Relaxed structures from a DFT study of Sn on Ge's site at the perfect screw dislocation in Ge (Fd-3m)

They can include metastable forms and reference structures, such as a clean host or a free molecule. Learned potentials proposed many of the starting structures, and made any amorphous part.

The defect in the dipole's cell (Ge575Sn, charge -2), relaxed in r2SCAN:
576
Lattice="21.2816 -19.7002 2.0054 20.7081 19.7002 -2.014 0 0 16.0607" pbc="T T T"
Ge 30.172 10.255 -1.001
Ge 27.837 9.485 -0.767
Ge 13.867 6.9 -0.659
Ge 13.874 9.358 -0.723
Ge 25.52 6.197 -0.556
Ge 16.189 10.205 -0.582
Ge 23.174 10.288 -0.563
Ge 16.189 12.665 -0.554
Ge 25.488 13.595 -0.603
Ge 18.553 6.136 -0.486
Ge 20.867 6.983 -0.473
Ge 20.858 9.443 -0.517
Ge 23.169 12.749 -0.513
Ge 18.503 13.508 -0.471
Ge 18.585 3.68 -0.336
Ge 18.48 15.967 -0.334
Ge 20.784 16.824 -0.311
Ge 20.722 19.279 -0.057
Ge 16.445 0.377 -0.032
Ge 40.817 0.404 0
Ge 14.188 -0.478 0.054
Ge 5.84 0.479 0.099
Ge 25.752 -3.66 0.404
Ge 14.116 -2.941 0.37
Ge 29.979 0.621 0.386
Ge 5.712 2.924 0.378
Ge 36.088 3.643 0.395
Ge 33.783 2.787 0.537
Ge 28.07 -2.809 0.554
Ge 8.044 3.67 0.623
Ge 11.826 -6.297 0.745
Ge 11.838 -3.877 0.66
Ge 8.048 6.148 0.732
Ge 30.46 -6.976 0.874
Ge 31.349 6.975 0.889
Ge 10.361 9.415 1.01
Ge 31.358 9.433 0.957
Ge 9.472 -6.987 1.083
Ge 10.363 6.949 1.09
Ge 32.784 -6.191 1.238
Ge 28.989 6.304 1.236
Ge 12.7 10.18 1.242
Ge 32.787 -3.72 1.345
Ge 28.971 3.89 1.335
Ge 26.675 10.295 1.292
Ge 7.067 -2.769 1.439
Ge 12.753 2.795 1.406
Ge 15.052 6.102 1.399
Ge 17.364 9.4 1.442
Ge 24.349 9.475 1.428
Ge 26.676 12.762 1.351
Ge 15.016 13.48 1.442
Ge 22.04 6.168 1.543
Ge 17.371 6.941 1.494
Ge 24.354 7.016 1.462
Ge 19.68 10.244 1.489
Ge 19.672 12.702 1.53
Ge 21.985 13.548 1.52
Ge 4.755 -3.637 1.57
Ge 35.114 -2.943 1.578
Ge 26.699 2.926 1.604
Ge 15.071 3.641 1.557
Ge 10.755 -0.571 1.674
Ge 19.758 2.857 1.707
Ge 22.063 3.708 1.685
Ge 21.954 16.006 1.665
Ge 35.02 -0.495 1.877
Ge 26.602 0.461 1.924
Ge 17.539 -0.456 2.036
Ge 24.353 -0.398 2.006
Ge 2.295 0.44 1.988
Ge 12.97 0.368 1.97
Ge 19.838 0.403 1.983
Ge 37.326 0.373 1.992
Ge 6.97 -0.34 2.131
Ge 20.043 -16.841 2.271
Ge 22.346 -15.984 2.292
Ge 22.235 -3.699 2.3
Ge 17.594 -2.912 2.273
Ge 24.538 -2.844 2.342
Ge 22.322 -13.525 2.432
Ge 19.956 -6.999 2.437
Ge 22.268 -6.155 2.449
Ge 15.289 -3.758 2.379
Ge 37.262 2.825 2.351
Ge 4.544 3.744 2.39
Ge 17.664 -12.757 2.477
Ge 24.636 -12.683 2.513
Ge 17.653 -10.299 2.528
Ge 24.634 -10.223 2.543
Ge 19.968 -9.457 2.481
Ge 15.301 -6.214 2.523
Ge 15.347 -13.595 2.57
Ge 26.955 -6.92 2.618
Ge 10.626 -2.899 2.605
Ge 12.985 -9.498 2.735
Ge 26.95 -9.379 2.683
Ge 12.989 -7.047 2.74
Ge 29.308 -3.647 2.69
Ge 32.548 3.652 2.671
Ge 29.293 -6.122 2.816
Ge 9.2 3.006 2.757
Ge 32.543 6.116 2.818
Ge 9.102 0.596 3.048
Ge 30.062 0.629 2.985
Ge 30.175 10.27 3.021
Ge 33.988 -7.07 3.239
Ge 8.3 -6.126 3.16
Ge 11.55 6.109 3.168
Ge 8.318 -3.654 3.287
Ge 30.194 3.037 3.253
Ge 11.55 3.64 3.318
Ge 27.835 7.039 3.304
Ge 13.87 9.387 3.302
Ge 27.84 9.495 3.284
Ge 31.619 -2.894 3.357
Ge 13.874 6.924 3.366
Ge 16.192 10.211 3.434
Ge 25.485 13.582 3.4
Ge 18.546 6.129 3.528
Ge 25.517 6.207 3.469
Ge 20.861 6.976 3.539
Ge 20.855 9.436 3.495
Ge 23.171 10.28 3.451
Ge 16.186 12.668 3.461
Ge 23.167 12.74 3.499
Ge 18.5 13.514 3.546
Ge 36.285 -3.761 3.584
Ge 3.549 -2.836 3.637
Ge 16.264 2.815 3.625
Ge 25.53 3.75 3.603
Ge 38.593 -2.913 3.696
Ge 23.229 2.896 3.719
Ge 18.573 3.669 3.676
Ge 18.477 15.974 3.685
Ge 20.781 16.826 3.708
Ge 38.554 -0.454 3.94
Ge 27.94 -0.338 3.875
Ge 3.385 -0.391 3.986
Ge 20.991 -0.421 4.026
Ge 16.307 0.368 3.99
Ge 23.268 0.441 3.999
Ge 33.972 0.374 3.991
Ge 40.85 0.403 3.992
Ge 20.707 19.279 3.989
Ge 13.989 -0.495 4.102
Ge 5.64 0.465 4.079
Ge 23.523 -16.806 4.273
Ge 18.867 -16.029 4.316
Ge 18.763 -3.732 4.299
Ge 21.067 -2.877 4.276
Ge 31.753 -0.565 4.291
Ge 18.789 -6.189 4.438
Ge 25.741 -3.639 4.416
Ge 14.116 -2.942 4.385
Ge 5.71 2.926 4.394
Ge 36.069 3.643 4.422
Ge 18.836 -13.568 4.462
Ge 25.808 -13.5 4.524
Ge 21.151 -12.72 4.451
Ge 21.142 -10.259 4.491
Ge 23.46 -9.416 4.535
Ge 16.476 -7.03 4.519
Ge 23.453 -6.954 4.483
Ge 28.056 -2.773 4.542
Ge 14.165 -12.785 4.627
Ge 16.48 -9.489 4.552
Ge 25.772 -6.107 4.579
Ge 11.784 -3.688 4.637
Ge 33.753 2.795 4.579
Ge 28.13 -12.685 4.694
Ge 14.165 -10.331 4.693
Ge 28.13 -10.228 4.706
Ge 11.782 -6.167 4.747
Ge 7.989 3.859 4.678
Ge 8.003 6.278 4.762
Ge 30.466 -6.986 4.892
Ge 31.355 6.958 4.895
Ge 30.459 -9.446 4.964
Ge 10.365 9.425 5.024
Ge 31.354 9.421 4.968
Ge 9.466 -6.967 5.11
Ge 10.358 6.966 5.098
Ge 32.822 -6.297 5.223
Ge 32.836 -3.874 5.303
Ge 29.034 6.168 5.258
Ge 12.696 10.205 5.28
Ge 26.655 10.325 5.31
Ge 7.075 -2.809 5.419
Ge 29.029 3.695 5.372
Ge 15.053 6.083 5.413
Ge 24.342 9.476 5.446
Ge 26.658 12.778 5.373
Ge 12.764 2.755 5.451
Ge 17.37 6.935 5.511
Ge 24.343 7.016 5.481
Ge 17.365 9.397 5.457
Ge 19.683 10.241 5.503
Ge 19.677 12.702 5.542
Ge 15.019 13.48 5.463
Ge 21.993 13.552 5.532
Ge 4.76 -3.657 5.571
Ge 35.116 -2.943 5.592
Ge 26.701 2.93 5.615
Ge 15.08 3.617 5.578
Ge 22.031 6.173 5.559
Ge 9.071 0.551 5.691
Ge 19.75 2.858 5.72
Ge 22.054 3.714 5.7
Ge 21.964 16.012 5.677
Ge 35.186 -0.482 5.906
Ge 26.808 0.48 5.898
Ge 17.53 -0.459 6.005
Ge 6.856 -0.386 5.995
Ge 24.497 -0.387 6.007
Ge 19.81 0.403 5.976
Ge 37.445 0.374 6.001
Ge 12.856 0.323 6.133
Ge 2.296 0.437 6.058
Ge 20.052 -16.844 6.283
Ge 22.355 -15.993 6.304
Ge 22.245 -3.688 6.319
Ge 17.586 -2.913 6.28
Ge 22.329 -13.533 6.446
Ge 15.284 -3.763 6.399
Ge 24.554 -2.835 6.368
Ge 37.279 2.819 6.356
Ge 4.542 3.742 6.403
Ge 17.658 -12.756 6.495
Ge 24.643 -12.688 6.529
Ge 17.652 -10.297 6.545
Ge 19.968 -9.454 6.499
Ge 19.96 -6.995 6.456
Ge 15.301 -6.219 6.531
Ge 22.275 -6.148 6.466
Ge 15.34 -13.596 6.597
Ge 24.634 -10.231 6.558
Ge 26.951 -6.95 6.626
Ge 9.201 2.876 6.623
Ge 12.978 -9.497 6.72
Ge 26.958 -9.416 6.691
Ge 12.979 -7.037 6.704
Ge 29.274 -3.661 6.671
Ge 32.505 3.639 6.712
Ge 29.275 -6.131 6.824
Ge 10.627 -3.024 6.768
Ge 32.522 6.111 6.841
Ge 31.724 -0.613 6.937
Ge 30.172 10.257 7.031
Ge 10.727 -0.615 7.061
Ge 8.28 -6.122 7.186
Ge 31.624 -3.026 7.226
Ge 11.529 6.103 7.175
Ge 33.979 -7.039 7.293
Ge 8.278 -3.656 7.333
Ge 11.51 3.631 7.3
Ge 27.829 7.04 7.265
Ge 13.876 9.353 7.303
Ge 27.836 9.489 7.267
Ge 30.193 2.896 7.391
Ge 13.868 6.897 7.37
Ge 16.19 10.205 7.448
Ge 25.488 13.596 7.43
Ge 18.553 6.137 7.546
Ge 25.518 6.2 7.476
Ge 20.858 9.443 7.514
Ge 23.174 10.289 7.469
Ge 16.189 12.665 7.476
Ge 23.169 12.75 7.519
Ge 36.286 -3.764 7.594
Ge 3.57 -2.84 7.643
Ge 25.53 3.743 7.621
Ge 20.866 6.984 7.559
Ge 18.504 13.507 7.559
Ge 38.589 -2.912 7.719
Ge 16.281 2.823 7.652
Ge 23.225 2.894 7.725
Ge 18.584 3.68 7.696
Ge 18.481 15.965 7.696
Ge 20.785 16.823 7.719
Ge 33.859 0.323 7.857
Ge 38.542 -0.457 7.994
Ge 3.529 -0.391 8.009
Ge 20.975 -0.421 8.013
Ge 27.839 -0.387 8.016
Ge 16.444 0.377 8.002
Ge 23.273 0.437 7.963
Ge 40.822 0.404 8.027
Ge 20.726 19.278 7.971
Ge 14.187 -0.477 8.086
Ge 5.843 0.479 8.129
Ge 23.518 -16.805 8.299
Ge 18.875 -16.024 8.326
Ge 18.756 -3.727 8.311
Ge 21.061 -2.876 8.288
Ge 30.053 0.562 8.287
Ge 25.749 -3.662 8.433
Ge 14.116 -2.94 8.401
Ge 5.713 2.924 8.408
Ge 36.07 3.619 8.423
Ge 18.84 -13.566 8.473
Ge 25.811 -13.5 8.548
Ge 21.154 -12.721 8.461
Ge 21.143 -10.262 8.504
Ge 23.46 -9.42 8.548
Ge 16.466 -7.032 8.535
Ge 23.451 -6.96 8.498
Ge 18.781 -6.187 8.452
Ge 14.146 -12.777 8.646
Ge 16.473 -9.492 8.568
Ge 25.771 -6.124 8.591
Ge 28.066 -2.814 8.579
Ge 33.757 2.75 8.559
Ge 14.146 -10.309 8.706
Ge 11.838 -3.876 8.691
Ge 8.045 3.67 8.653
Ge 28.125 -12.665 8.762
Ge 28.127 -10.212 8.753
Ge 11.826 -6.296 8.776
Ge 8.048 6.148 8.762
Ge 30.462 -6.975 8.9
Ge 31.35 6.972 8.918
Ge 30.464 -9.44 8.981
Ge 10.361 9.415 9.038
Ge 31.357 9.431 8.987
Ge 9.472 -6.985 9.115
Ge 10.363 6.95 9.119
Ge 32.782 -6.182 9.25
Ge 32.791 -3.707 9.345
Ge 28.983 3.863 9.344
Ge 28.995 6.283 9.256
Ge 12.701 10.18 9.263
Ge 26.675 10.296 9.325
Ge 12.752 2.795 9.437
Ge 15.051 6.103 9.43
Ge 26.676 12.763 9.384
Ge 7.067 -2.768 9.47
Ge 17.37 6.941 9.526
Ge 24.354 7.016 9.494
Ge 17.363 9.4 9.474
Ge 24.348 9.476 9.46
Ge 19.679 10.244 9.52
Ge 15.014 13.481 9.471
Ge 4.754 -3.636 9.602
Ge 35.119 -2.945 9.604
Ge 26.705 2.923 9.628
Ge 15.07 3.642 9.589
Ge 22.04 6.169 9.575
Ge 19.671 12.703 9.562
Ge 21.984 13.548 9.551
Ge 10.754 -0.571 9.705
Ge 19.758 2.857 9.739
Ge 22.063 3.709 9.717
Ge 21.952 16.006 9.697
Ge 35.011 -0.498 9.878
Ge 26.632 0.458 9.941
Ge 24.374 -0.397 10.027
Ge 2.298 0.439 10.017
Ge 12.969 0.369 10.001
Ge 19.837 0.403 10.017
Ge 37.321 0.372 10.003
Ge 17.538 -0.455 10.069
Ge 6.97 -0.34 10.162
Ge 20.044 -16.842 10.301
Ge 22.347 -15.984 10.323
Ge 22.236 -3.699 10.33
Ge 17.594 -2.912 10.305
Ge 15.289 -3.758 10.41
Ge 24.541 -2.845 10.373
Ge 37.258 2.821 10.378
Ge 4.544 3.743 10.42
Ge 22.322 -13.526 10.462
Ge 17.655 -12.767 10.506
Ge 24.635 -12.684 10.543
Ge 19.965 -9.462 10.51
Ge 19.955 -7.002 10.467
Ge 22.268 -6.156 10.478
Ge 15.335 -13.612 10.599
Ge 17.648 -10.306 10.558
Ge 24.634 -10.225 10.573
Ge 26.955 -6.924 10.648
Ge 15.301 -6.215 10.553
Ge 10.625 -2.899 10.636
Ge 26.95 -9.381 10.713
Ge 29.31 -3.657 10.711
Ge 32.545 3.641 10.695
Ge 12.984 -9.499 10.766
Ge 12.989 -7.049 10.77
Ge 29.293 -6.128 10.844
Ge 9.2 3.007 10.787
Ge 32.542 6.107 10.846
Ge 30.087 0.603 10.906
Ge 9.102 0.597 11.08
Ge 30.176 10.267 11.051
Ge 8.3 -6.126 11.192
Ge 11.549 6.111 11.198
Ge 33.988 -7.07 11.254
Ge 8.318 -3.654 11.318
Ge 30.198 3.005 11.264
Ge 11.549 3.641 11.349
Ge 27.842 7.024 11.328
Ge 13.867 9.394 11.33
Ge 27.844 9.484 11.311
Ge 31.63 -2.923 11.362
Ge 13.872 6.929 11.395
Ge 25.484 13.583 11.431
Ge 25.521 6.203 11.497
Ge 20.854 9.436 11.526
Ge 16.19 10.213 11.464
Ge 23.17 10.281 11.482
Ge 16.183 12.67 11.492
Ge 23.166 12.74 11.53
Ge 36.283 -3.759 11.616
Ge 25.537 3.746 11.629
Ge 18.545 6.129 11.558
Ge 20.861 6.977 11.57
Ge 18.496 13.516 11.577
Ge 38.593 -2.914 11.725
Ge 3.547 -2.836 11.668
Ge 16.264 2.816 11.656
Ge 23.235 2.894 11.747
Ge 18.574 3.67 11.707
Ge 18.474 15.976 11.717
Ge 20.778 16.827 11.739
Ge 27.976 -0.345 11.887
Ge 38.552 -0.455 11.956
Ge 3.383 -0.391 12.017
Ge 16.306 0.369 12.021
Ge 23.285 0.439 12.024
Ge 33.99 0.37 11.999
Ge 40.849 0.402 12.015
Ge 20.7 19.28 12.017
Ge 13.988 -0.495 12.133
Ge 21.003 -0.422 12.053
Ge 5.639 0.465 12.11
Ge 31.77 -0.581 12.19
Ge 23.523 -16.807 12.303
Ge 18.864 -16.031 12.344
Ge 18.764 -3.732 12.329
Ge 21.069 -2.877 12.306
Ge 25.747 -3.642 12.445
Ge 14.115 -2.942 12.415
Ge 5.71 2.926 12.425
Ge 18.833 -13.57 12.492
Ge 21.148 -12.722 12.48
Ge 21.14 -10.261 12.521
Ge 16.476 -7.032 12.548
Ge 23.452 -6.956 12.512
Ge 18.789 -6.19 12.468
Ge 36.064 3.638 12.452
Ge 25.808 -13.501 12.554
Ge 16.479 -9.491 12.582
Ge 23.459 -9.419 12.565
Ge 25.771 -6.111 12.609
Ge 28.065 -2.782 12.568
Ge 33.748 2.787 12.606
Ge 14.163 -12.791 12.657
Ge 28.13 -12.687 12.724
Ge 14.164 -10.335 12.723
Ge 28.129 -10.231 12.737
Ge 11.783 -3.689 12.668
Ge 7.988 3.859 12.709
Ge 11.782 -6.168 12.778
Ge 8.002 6.278 12.793
Ge 30.465 -6.989 12.921
Ge 31.357 6.951 12.924
Ge 30.459 -9.449 12.993
Ge 31.355 9.416 12.998
Ge 9.466 -6.969 13.14
Ge 10.358 6.967 13.129
Ge 10.364 9.427 13.056
Ge 32.828 -6.313 13.242
Ge 32.842 -3.897 13.318
Ge 29.04 6.151 13.283
Ge 12.694 10.208 13.312
Ge 26.657 10.319 13.336
Ge 7.075 -2.808 13.45
Ge 29.036 3.671 13.398
Ge 15.05 6.087 13.443
Ge 26.659 12.775 13.401
Ge 12.764 2.756 13.481
Ge 17.369 6.936 13.541
Ge 24.346 7.014 13.509
Ge 17.363 9.398 13.487
Ge 24.343 9.473 13.475
Ge 19.682 10.243 13.533
Ge 15.016 13.482 13.495
Ge 4.759 -3.657 13.603
Ge 35.112 -2.938 13.625
Ge 26.704 2.925 13.644
Ge 15.079 3.62 13.607
Ge 22.033 6.171 13.588
Ge 19.675 12.704 13.572
Ge 21.991 13.553 13.563
Ge 9.07 0.551 13.722
Ge 19.752 2.858 13.749
Ge 22.057 3.713 13.728
Ge 21.963 16.013 13.708
Ge 35.202 -0.47 13.933
Ge 26.833 0.478 13.918
Ge 17.533 -0.459 14.033
Ge 6.855 -0.386 14.026
Ge 24.515 -0.389 14.033
Ge 19.815 0.402 14.002
Ge 37.459 0.376 14.021
Ge 2.291 0.437 14.088
Ge 12.855 0.324 14.164
Ge 20.05 -16.846 14.311
Ge 22.353 -15.996 14.333
Ge 22.248 -3.688 14.348
Ge 17.586 -2.913 14.31
Ge 15.284 -3.764 14.429
Ge 24.56 -2.837 14.397
Ge 37.281 2.822 14.385
Ge 4.541 3.742 14.434
Ge 22.326 -13.537 14.475
Ge 17.657 -12.758 14.525
Ge 19.968 -9.454 14.529
Ge 19.961 -6.995 14.486
Ge 22.276 -6.148 14.496
Ge 15.338 -13.6 14.628
Ge 24.639 -12.694 14.558
Ge 17.652 -10.298 14.575
Ge 24.628 -10.239 14.588
Ge 15.301 -6.22 14.56
Ge 12.978 -9.499 14.749
Ge 26.951 -9.429 14.721
Ge 12.979 -7.039 14.734
Ge 26.939 -6.968 14.656
Ge 29.253 -3.698 14.707
Ge 9.2 2.877 14.654
Ge 10.627 -3.025 14.798
Ge 32.498 3.631 14.751
Ge 29.258 -6.158 14.855
Sn 31.693 -0.598 14.94
Ge 32.52 6.106 14.874
Ge 10.726 -0.615 15.091
Ge 8.28 -6.123 15.215
Ge 11.529 6.104 15.205
Ge 33.976 -7.036 15.327
Ge 31.613 -3.155 15.264
Ge 11.51 3.632 15.33
Ge 27.832 7.034 15.29
Ge 8.278 -3.657 15.363
Ge 30.175 2.915 15.455
Ge 36.281 -3.761 15.626
Ge 3.569 -2.839 15.674
Ge 16.281 2.824 15.681
Ge 25.532 3.74 15.651
Ge 38.585 -2.91 15.751
Ge 23.226 2.893 15.754
Ge 33.95 0.379 15.922
Ge 38.535 -0.455 16.028
Ge 3.525 -0.39 16.04
Ge 20.979 -0.422 16.04
Ge 23.279 0.435 15.988
Ge 27.814 -0.379 16.069
Ge 23.516 -16.805 16.329
Ge 18.757 -3.727 16.34
Ge 21.062 -2.876 16.317
Ge 18.876 -16.022 16.355
Ge 18.842 -13.564 16.503
Ge 21.155 -12.72 16.491
Ge 21.144 -10.262 16.534
Ge 23.451 -6.96 16.529
Ge 18.781 -6.187 16.482
Ge 25.81 -13.501 16.579
Ge 16.474 -9.492 16.598
Ge 23.46 -9.419 16.579
Ge 16.466 -7.032 16.565
Ge 25.77 -6.123 16.621
Ge 14.146 -12.779 16.677
Ge 14.146 -10.31 16.736
Ge 28.124 -12.666 16.793
Ge 28.125 -10.214 16.784
Ge 30.463 -9.441 17.014
